Relaxed structures from a DFT study of the aqueous cleavage of the Si-F bond of Si(SiH3)3-F (a cluster model of silicon after a halogen's etch) by water; 6 further explicit waters

They can include metastable forms and fragments. Learned potentials proposed many of the starting structures.

The reactants' complex (1 F, 23 H, 7 O and 4 Si atoms, singlet), relaxed in B3LYP-D4 in a continuum of water:
35
pbc="F F F"
Si -1.697 -2.762 -0.957
Si 0.542 -2.338 -1.526
Si 0.848 -0.482 -2.94
Si 2.055 -2.425 0.275
F 0.993 -3.643 -2.479
O 0.077 3.502 -0.77
O -0.152 -0.289 -0.028
O -2.872 1.365 1.934
O -1.943 1.684 -0.654
O -0.824 -0.393 2.598
O 1.705 1.639 0.468
O 1.412 1.177 3.193
H -1.86 -2.889 0.515
H -2.581 -1.667 -1.436
H -2.165 -4.032 -1.58
H 1.233 -0.941 -4.304
H 1.925 0.408 -2.434
H -0.4 0.315 -3.058
H 2.969 -1.253 0.259
H 1.344 -2.447 1.579
H 2.885 -3.657 0.178
H 0.398 3.694 -1.664
H -1.282 2.413 -0.783
H -0.394 -0.44 0.924
H -0.849 0.331 -0.353
H -2.601 1.56 1.005
H -2.863 2.224 2.384
H -2.513 1.688 -1.437
H 1.64 1.371 2.253
H -1.561 0.252 2.485
H -0.059 0.144 2.91
H 2.562 1.442 0.062
H 1.114 0.881 0.223
H 0.761 2.912 -0.371
H 2.156 0.655 3.529

The products' complex (1 F, 23 H, 7 O and 4 Si atoms, singlet), relaxed in B3LYP-D4 in a continuum of water:
35
pbc="F F F"
Si 2.875 1.233 1.872
Si 2.037 -0.126 0.141
Si 0.884 -1.934 1.117
Si 3.799 -0.957 -1.171
F -3.222 -0.381 2.028
O -0.656 -0.296 -2.722
O 1.047 0.754 -0.884
O -2.52 1.509 -1.623
O -1.298 1.402 2.615
O -2.118 -2.339 -1.619
O -0.67 2.451 0.228
O -3.616 -0.536 -0.295
H 3.519 2.458 1.327
H 1.787 1.647 2.799
H 3.886 0.468 2.65
H 1.803 -2.665 2.032
H 0.399 -2.89 0.085
H -0.287 -1.463 1.902
H 4.62 0.15 -1.731
H 4.673 -1.822 -0.335
H 3.27 -1.767 -2.301
H -0.269 -0.324 -3.609
H -1.981 0.714 2.437
H 0.057 0.035 -2.121
H 0.428 1.419 -0.467
H -1.917 1.946 -0.979
H -1.918 0.953 -2.165
H -0.526 0.914 2.943
H -3.262 0.284 -0.752
H -1.539 -2.898 -1.079
H -3.092 -1.281 -0.704
H -0.895 2.112 1.139
H -0.391 3.372 0.339
H -1.516 -1.686 -2.052
H -3.389 -0.458 0.955

An intermediate (1 F, 23 H, 7 O and 4 Si atoms, singlet), relaxed in B3LYP-D4 in a continuum of water:
35
pbc="F F F"
Si 0.845 -1.051 1.257
Si -0.704 -1.449 -0.467
Si -0.008 -2.876 -2.197
Si -2.299 0.151 -1.113
F -1.713 -2.527 0.422
O 3.339 -0.478 -1.692
O -0.246 2.45 1.878
O -2.614 1.209 2.429
O -3.075 -1.497 2.602
O 3.639 2.001 -0.554
O 0.925 2.482 -0.554
O 0.66 0.053 -1.795
H 0.123 -0.84 2.54
H 1.749 0.097 1.021
H 1.681 -2.274 1.417
H -0.465 -4.27 -1.942
H 1.473 -2.894 -2.321
H -0.575 -2.439 -3.501
H -1.889 1.538 -0.783
H -3.604 -0.124 -0.453
H -2.507 0.072 -2.584
H 3.559 0.4 -1.291
H 3.798 -0.492 -2.545
H 0.372 2.151 2.561
H -1.081 1.944 2.046
H -3.347 1.547 1.892
H -2.757 0.232 2.472
H -2.615 -1.953 1.87
H -2.679 -1.861 3.409
H 2.682 2.238 -0.491
H 3.949 1.963 0.363
H 0.469 2.466 0.33
H 0.608 3.282 -1
H 0.691 0.957 -1.395
H 1.614 -0.211 -1.837
